Relaxed structures from a DFT study of Ti(CH3CH(CH3)O)3(CH3C(CH3)O) adsorbed on Si-terminated C54-TiSi2(111)

They can include metastable forms and reference structures, such as a clean host or a free molecule. Learned potentials proposed many of the starting structures, and made any amorphous part.

A slab (C12H27O4Si64Ti33), relaxed in rev-vdW-DF2 with the first 40 atoms held:
140
Lattice="13.9682 0 0 -5.9337 13.0041 0 0 0 27.5" pbc="T T F"
Si 10.981 0.555 6
Si 1.509 2.181 6
Si 6.006 3.806 6
Si 10.502 5.432 6
Si 1.03 7.057 6
Si 5.526 8.683 6
Si -3.946 10.308 6
Si 0.551 11.934 6
Si 8.08 1.548 6.934
Si -1.392 3.174 6.934
Si 3.104 4.799 6.934
Si 7.601 6.425 6.934
Si -1.871 8.05 6.934
Si 2.625 9.676 6.934
Si 7.122 11.301 6.934
Si -2.35 12.927 6.934
Ti 13.449 0.798 7.256
Ti 3.977 2.423 7.256
Ti 8.473 4.049 7.256
Ti -0.999 5.674 7.256
Ti 3.498 7.3 7.256
Ti 7.994 8.925 7.256
Ti -1.478 10.551 7.256
Ti 3.019 12.176 7.256
Ti 6.051 0.165 8.19
Ti 10.548 1.791 8.19
Ti 1.076 3.416 8.19
Ti 5.572 5.042 8.19
Ti 10.068 6.667 8.19
Ti 0.597 8.293 8.19
Ti 5.093 9.918 8.19
Ti -4.379 11.544 8.19
Si 1.948 1.04 8.512
Si 6.445 2.666 8.512
Si 10.941 4.291 8.512
Si 1.469 5.917 8.512
Si 5.965 7.542 8.512
Si -3.506 9.168 8.512
Si 0.99 10.793 8.512
Si 5.486 12.419 8.512
Si 8.51 0.459 9.445
Si -1.454 6.962 9.448
Si 7.537 10.207 9.444
Si 13.012 2.076 9.461
Si 3.533 3.699 9.465
Si 8.027 5.322 9.453
Si 3.039 8.585 9.451
Si -1.938 11.832 9.459
Si 4.346 1.29 9.739
Si 8.838 2.926 9.73
Si -0.643 4.538 9.729
Si 3.854 6.163 9.727
Si 8.338 7.785 9.709
Si 3.372 11.038 9.717
Si 7.879 12.674 9.723
Si -1.116 9.449 9.78
Si 10.919 0.666 10.533
Si 5.437 8.787 10.548
Si -4.021 10.438 10.549
Si 1.453 2.286 10.561
Si 5.944 3.92 10.554
Si 10.434 5.531 10.552
Si 0.95 7.148 10.551
Si 0.489 12.065 10.581
Ti 6.828 1.547 11.084
Ti 11.326 3.147 11.142
Ti 6.338 6.402 11.126
Ti -3.162 8.032 11.104
Ti 5.856 11.278 11.122
Ti 1.847 4.777 11.171
Ti 1.355 9.631 11.162
Ti -3.593 12.899 11.168
Ti 13.389 0.902 11.898
Ti 3.927 2.508 11.917
Ti 8.393 4.181 11.902
Ti -1.057 5.771 11.893
Ti 3.392 7.414 11.883
Ti 7.856 9.025 11.854
Ti 2.942 12.318 11.86
Ti -1.504 10.644 12.135
Si 4.241 5.066 12.247
Si 8.725 6.707 12.24
Si -0.77 8.254 12.194
Si 3.731 9.958 12.218
Si 8.289 11.539 12.238
Si 4.873 0.159 12.308
Si 9.196 1.844 12.258
Si -0.258 3.438 12.278
Si 11.079 0.453 12.886
Si 1.622 2.048 12.926
Si 6.119 3.663 12.92
Si 10.615 5.32 12.916
Si 5.591 8.557 12.915
Si -3.987 9.971 12.909
Si 1.119 7.144 13.075
Si 0.811 11.661 13.068
O -1.832 10.303 14.29
H -2.895 7.842 14.67
Ti -0.164 9.495 14.697
C -3.206 9.999 14.679
O 0.956 7.77 14.799
O 1.019 11.03 14.784
H 3.78 11.406 14.826
H 8.163 0.484 15.064
H 2.827 5.713 15.072
H -3.584 12.101 15.059
C -3.346 8.62 15.309
H 0.317 5.185 15.39
H 9.551 8.376 15.403
C -3.75 11.124 15.539
H 3.458 7.289 15.618
H 3.288 9.879 15.607
H -4.836 10.994 15.675
C 3.291 10.975 15.712
C 2.753 6.479 15.86
C 1.883 11.51 15.886
C 7.729 0.017 15.961
C 1.334 7.004 15.998
H 6.685 0.35 16.057
C 0.308 5.905 16.224
H -0.705 6.325 16.309
H -2.893 8.564 16.309
O -0.468 9.366 16.501
H -3.278 11.131 16.535
H 3.89 11.238 16.599
H 8.292 0.372 16.838
H 3.064 6.02 16.811
H 1.284 7.738 16.815
H 1.432 11.055 16.778
H -1.181 11.82 17.14
H 0.54 5.358 17.151
H -2.085 9.487 17.743
C -1.006 9.738 17.759
C -0.882 11.239 18.024
H 0.148 11.515 18.296
H -0.49 7.833 18.672
C -0.348 8.907 18.857
H 0.733 9.117 18.9
H -1.535 11.525 18.862
H -0.785 9.152 19.837

A slab (C12H27O4Si64Ti33), relaxed in rev-vdW-DF2 with the first 40 atoms held:
140
Lattice="13.9682 0 0 -5.9337 13.0041 0 0 0 27.5" pbc="T T F"
Si 10.981 0.555 6
Si 1.509 2.181 6
Si 6.006 3.806 6
Si 10.502 5.432 6
Si 1.03 7.057 6
Si 5.526 8.683 6
Si -3.946 10.308 6
Si 0.551 11.934 6
Si 8.08 1.548 6.934
Si -1.392 3.174 6.934
Si 3.104 4.799 6.934
Si 7.601 6.425 6.934
Si -1.871 8.05 6.934
Si 2.625 9.676 6.934
Si 7.122 11.301 6.934
Si -2.35 12.927 6.934
Ti 13.449 0.798 7.256
Ti 3.977 2.423 7.256
Ti 8.473 4.049 7.256
Ti -0.999 5.674 7.256
Ti 3.498 7.3 7.256
Ti 7.994 8.925 7.256
Ti -1.478 10.551 7.256
Ti 3.019 12.176 7.256
Ti 6.051 0.165 8.19
Ti 10.548 1.791 8.19
Ti 1.076 3.416 8.19
Ti 5.572 5.042 8.19
Ti 10.068 6.667 8.19
Ti 0.597 8.293 8.19
Ti 5.093 9.918 8.19
Ti -4.379 11.544 8.19
Si 1.948 1.04 8.512
Si 6.445 2.666 8.512
Si 10.941 4.291 8.512
Si 1.469 5.917 8.512
Si 5.965 7.542 8.512
Si -3.506 9.168 8.512
Si 0.99 10.793 8.512
Si 5.486 12.419 8.512
Si 8.496 0.463 9.446
Si -1.459 6.949 9.447
Si 3.052 8.578 9.426
Si 13.007 2.075 9.465
Si 3.54 3.689 9.472
Si 8.027 5.335 9.465
Si 7.541 10.21 9.463
Si -1.921 11.817 9.462
Si 4.351 1.277 9.747
Si 8.84 2.924 9.737
Si -0.638 4.547 9.726
Si 3.851 6.157 9.735
Si 8.358 7.796 9.749
Si -1.118 9.411 9.716
Si 3.365 11.052 9.707
Si 7.887 12.669 9.75
Si 10.904 0.653 10.546
Si 10.431 5.538 10.55
Si -4.012 10.415 10.547
Si 1.464 2.276 10.555
Si 5.946 3.929 10.551
Si 0.971 7.165 10.568
Si 5.44 8.782 10.555
Si 0.48 12.067 10.619
Ti 1.342 9.648 11.041
Ti 6.823 1.547 11.099
Ti 11.318 3.146 11.146
Ti 1.843 4.773 11.147
Ti -3.117 8.026 11.14
Ti 6.337 6.416 11.18
Ti 5.846 11.258 11.154
Ti -3.58 12.894 11.162
Ti 13.373 0.909 11.912
Ti 3.943 2.491 11.929
Ti 8.406 4.194 11.905
Ti -1.041 5.783 11.897
Ti 3.392 7.425 11.878
Ti 7.843 9.04 11.917
Ti -1.525 10.619 11.903
Ti 2.888 12.32 11.885
Si -0.245 3.43 12.227
Si -0.634 8.263 12.23
Si 3.692 9.945 12.152
Si 4.936 0.083 12.335
Si 9.182 1.846 12.278
Si 4.202 5.084 12.304
Si 8.731 6.725 12.285
Si 8.249 11.575 12.271
Si 11.057 0.452 12.903
Si 1.623 2.032 12.92
Si 6.111 3.709 12.914
Si 10.625 5.339 12.91
Si -3.852 10.167 12.9
Si 1.195 6.815 13.07
Si 5.531 8.596 13.058
Si 0.768 11.346 13.115
O 5.051 8.771 14.741
H -0.477 4.806 14.773
O 1.316 6.831 14.802
Ti 3.037 8.112 14.752
H 6.426 11.135 14.901
O 2.099 9.643 14.978
C 1.209 10.753 15.014
H 7.809 8.979 15.067
H 3.287 4.705 15.212
H -0.558 9.499 15.241
H 2.829 12.2 15.194
H -0.629 7.209 15.389
H 5.299 6.138 15.694
C -0.084 10.366 15.723
H -0.798 11.204 15.682
H 4.847 11.229 15.731
C 1.904 11.914 15.719
H 1.246 12.797 15.745
C -0.15 5.14 15.769
C 0.223 6.612 15.765
C 5.862 10.812 15.79
H 7.14 7.564 15.924
C 7.198 8.662 15.928
C 5.818 9.296 15.881
H 0.707 4.524 16.08
C 3.747 4.742 16.211
O 3.586 7.164 16.223
H 4.454 3.903 16.293
C 4.473 6.066 16.433
H -0.982 4.971 16.47
H 6.358 11.226 16.681
H 5.229 8.985 16.758
H 7.717 8.981 16.845
H 0.109 10.13 16.784
H 2.157 11.632 16.757
H 2.957 4.606 16.966
C 0.633 7.102 17.142
H 1.008 8.132 17.111
H 1.419 6.467 17.569
C 5.051 6.157 17.842
H -0.247 7.073 17.802
H 5.752 5.329 18.022
H 5.588 7.103 17.994
H 4.241 6.097 18.585

A slab (C12H27O4Si64Ti33), relaxed in rev-vdW-DF2 with the first 40 atoms held:
140
Lattice="13.9682 0 0 -5.9337 13.0041 0 0 0 27.5" pbc="T T F"
Si 10.981 0.555 6
Si 1.509 2.181 6
Si 6.006 3.806 6
Si 10.502 5.432 6
Si 1.03 7.057 6
Si 5.526 8.683 6
Si -3.946 10.308 6
Si 0.551 11.934 6
Si 8.08 1.548 6.934
Si -1.392 3.174 6.934
Si 3.104 4.799 6.934
Si 7.601 6.425 6.934
Si -1.871 8.05 6.934
Si 2.625 9.676 6.934
Si 7.122 11.301 6.934
Si -2.35 12.927 6.934
Ti 13.449 0.798 7.256
Ti 3.977 2.423 7.256
Ti 8.473 4.049 7.256
Ti -0.999 5.674 7.256
Ti 3.498 7.3 7.256
Ti 7.994 8.925 7.256
Ti -1.478 10.551 7.256
Ti 3.019 12.176 7.256
Ti 6.051 0.165 8.19
Ti 10.548 1.791 8.19
Ti 1.076 3.416 8.19
Ti 5.572 5.042 8.19
Ti 10.068 6.667 8.19
Ti 0.597 8.293 8.19
Ti 5.093 9.918 8.19
Ti -4.379 11.544 8.19
Si 1.948 1.04 8.512
Si 6.445 2.666 8.512
Si 10.941 4.291 8.512
Si 1.469 5.917 8.512
Si 5.965 7.542 8.512
Si -3.506 9.168 8.512
Si 0.99 10.793 8.512
Si 5.486 12.419 8.512
Si 3.527 3.716 9.45
Si 8.493 0.446 9.472
Si 13.004 2.064 9.462
Si 8.032 5.325 9.456
Si -1.435 6.949 9.454
Si 3.048 8.586 9.458
Si 7.543 10.202 9.453
Si -1.943 11.844 9.473
Si 8.832 2.914 9.745
Si -0.642 4.539 9.724
Si 3.861 6.175 9.741
Si 8.348 7.79 9.707
Si -1.133 9.419 9.733
Si 3.381 11.048 9.739
Si 4.365 1.279 9.773
Si 7.894 12.674 9.756
Si 10.909 0.658 10.52
Si 5.935 3.925 10.527
Si 0.968 7.163 10.548
Si 5.447 8.796 10.544
Si 0.442 12.023 10.499
Si 1.446 2.316 10.552
Si 10.449 5.532 10.556
Si -4.044 10.454 10.595
Ti 11.328 3.139 11.146
Ti 1.843 4.782 11.128
Ti 6.348 6.41 11.138
Ti -3.141 8.031 11.104
Ti 1.354 9.653 11.149
Ti 6.795 1.527 11.169
Ti 5.878 11.281 11.151
Ti -3.605 12.946 11.181
Ti 3.904 2.59 11.856
Ti 8.4 4.172 11.902
Ti -1.068 5.777 11.901
Ti 3.405 7.449 11.905
Ti 7.9 9.011 11.86
Ti -1.635 10.706 11.89
Ti 2.919 12.309 11.903
Ti 13.449 0.868 11.952
Si 8.756 6.693 12.22
Si -0.787 8.345 12.231
Si 9.196 1.844 12.291
Si -0.193 3.393 12.26
Si 4.206 5.119 12.283
Si 3.746 9.981 12.264
Si 8.373 11.46 12.355
Si 0.532 12.007 12.808
Si 4.34 0.192 12.877
Si 11.082 0.448 12.851
Si 6.097 3.737 12.877
Si 10.615 5.285 12.925
Si 1.103 6.988 12.914
Si 5.618 8.586 12.907
Si 1.689 2.076 13.055
Si -3.836 9.829 13.083
Ti -4.392 12.598 14.501
O -2.193 12.98 14.526
H 1.445 4.495 14.65
O 1.828 1.799 14.791
C -3.848 9.641 15.038
H 5.963 1.611 15.095
H 6.158 11.976 15.114
H 7.998 9.158 15.183
H -1.667 9.696 15.152
O 7.941 12.965 15.188
H 4.407 2.474 15.261
H 9.09 7.757 15.288
H -2.385 8.077 15.292
H 11.728 1.468 15.408
O -4.044 11.027 15.362
H 0.045 2.594 15.501
C 8.965 8.812 15.579
C -2.516 9.135 15.57
C 5.051 1.704 15.706
C 1.619 4.075 15.651
H 0.145 12.097 15.689
C 4.326 0.374 15.806
C 1.119 2.642 15.757
H 2.698 4.128 15.867
C 6.746 12.563 15.852
C 11.883 0.793 16.264
H 1.087 4.706 16.379
C -0.716 12.275 16.352
H 3.46 0.489 16.479
H -1.275 11.34 16.467
H 10.897 0.494 16.648
H 5.352 2.036 16.712
H 8.938 8.865 16.682
H -2.488 9.209 16.673
H 7.683 10.822 16.753
C 7.063 11.675 17.049
H 12.41 1.346 17.056
H 1.078 1.022 17.214
C 1.345 2.085 17.153
H -0.329 12.574 17.338
H 2.396 2.214 17.456
H 6.128 11.298 17.488
H 7.601 12.246 17.822
H 0.719 2.635 17.872

A slab (C12H27O4Si64Ti33), relaxed in rev-vdW-DF2 with the first 40 atoms held:
140
Lattice="13.9682 0 0 -5.9337 13.0041 0 0 0 27.5" pbc="T T F"
Si 10.981 0.555 6
Si 1.509 2.181 6
Si 6.006 3.806 6
Si 10.502 5.432 6
Si 1.03 7.057 6
Si 5.526 8.683 6
Si -3.946 10.308 6
Si 0.551 11.934 6
Si 8.08 1.548 6.934
Si -1.392 3.174 6.934
Si 3.104 4.799 6.934
Si 7.601 6.425 6.934
Si -1.871 8.05 6.934
Si 2.625 9.676 6.934
Si 7.122 11.301 6.934
Si -2.35 12.927 6.934
Ti 13.449 0.798 7.256
Ti 3.977 2.423 7.256
Ti 8.473 4.049 7.256
Ti -0.999 5.674 7.256
Ti 3.498 7.3 7.256
Ti 7.994 8.925 7.256
Ti -1.478 10.551 7.256
Ti 3.019 12.176 7.256
Ti 6.051 0.165 8.19
Ti 10.548 1.791 8.19
Ti 1.076 3.416 8.19
Ti 5.572 5.042 8.19
Ti 10.068 6.667 8.19
Ti 0.597 8.293 8.19
Ti 5.093 9.918 8.19
Ti -4.379 11.544 8.19
Si 1.948 1.04 8.512
Si 6.445 2.666 8.512
Si 10.941 4.291 8.512
Si 1.469 5.917 8.512
Si 5.965 7.542 8.512
Si -3.506 9.168 8.512
Si 0.99 10.793 8.512
Si 5.486 12.419 8.512
Si -1.444 6.948 9.449
Si 3.044 8.581 9.445
Si 8.511 0.451 9.459
Si 13.006 2.076 9.458
Si 3.536 3.703 9.46
Si 8.029 5.325 9.462
Si 7.538 10.204 9.457
Si -1.922 11.823 9.462
Si 4.336 1.289 9.74
Si 8.835 2.912 9.74
Si -0.637 4.544 9.724
Si 3.853 6.174 9.735
Si 8.352 7.79 9.737
Si -1.113 9.411 9.733
Si 3.386 11.046 9.721
Si 7.878 12.67 9.736
Si 10.436 5.537 10.548
Si -4.017 10.407 10.549
Si 0.486 12.044 10.533
Si 10.924 0.656 10.553
Si 1.457 2.29 10.553
Si 5.945 3.918 10.555
Si 0.957 7.191 10.579
Si 5.433 8.803 10.58
Ti 6.82 1.52 11.141
Ti 11.313 3.145 11.137
Ti 1.841 4.782 11.141
Ti -3.114 8.022 11.135
Ti 1.377 9.673 11.102
Ti 5.864 11.272 11.129
Ti -3.61 12.895 11.136
Ti 6.335 6.415 11.157
Ti 13.373 0.915 11.907
Ti 3.898 2.545 11.911
Ti 8.398 4.172 11.905
Ti -1.061 5.792 11.884
Ti 3.356 7.417 11.903
Ti 7.871 9.044 11.898
Ti -1.54 10.639 11.909
Ti 2.959 12.275 11.9
Si -0.264 3.442 12.227
Si 4.697 0.193 12.271
Si 9.197 1.821 12.267
Si 4.224 5.087 12.263
Si 8.728 6.714 12.253
Si -0.625 8.275 12.28
Si 3.844 9.894 12.274
Si 8.244 11.575 12.276
Si 11.08 0.43 12.917
Si 1.606 2.04 12.917
Si 6.1 3.689 12.918
Si 10.61 5.326 12.909
Si -3.855 10.158 12.907
Si 0.657 11.818 12.882
Si 1.16 6.74 13.089
Si 5.613 8.384 13.069
H -0.549 5.211 14.619
O 1.149 6.344 14.848
H 6.525 6.179 14.988
C 5.519 8.11 15.041
O 4.254 7.517 15.3
H 7.605 7.567 15.271
H -0.549 10.144 15.385
H 4.812 10.144 15.371
C 0.041 5.59 15.477
C 6.612 7.151 15.498
H 6.576 9.945 15.516
H 1.686 11.285 15.492
H 1.257 3.807 15.575
H -1.2 7.35 15.671
Ti 2.506 7.602 15.688
O 1.914 9.274 15.662
C 5.606 9.47 15.728
C 0.617 4.411 16.235
C 1.424 10.489 16.219
C -0.825 6.526 16.297
C -0.091 10.408 16.351
H -0.204 3.772 16.596
H 6.544 6.982 16.587
H -1.694 5.973 16.684
H -0.497 11.379 16.671
H 5.504 9.351 16.822
H 1.207 4.746 17.099
H -0.265 6.941 17.148
H -0.37 9.645 17.095
O 2.363 7.025 17.385
H 3.21 10.818 17.41
C 2.12 10.77 17.544
H 1.778 11.732 17.954
H 4.909 7.182 18.168
H 1.886 9.977 18.271
H 3.14 5.453 18.439
C 2.893 6.52 18.604
C 4.167 7.27 18.971
H 3.947 8.337 19.133
H 0.913 6.081 19.388
C 1.821 6.624 19.683
H 4.601 6.859 19.894
H 1.556 7.679 19.853
H 2.187 6.201 20.63
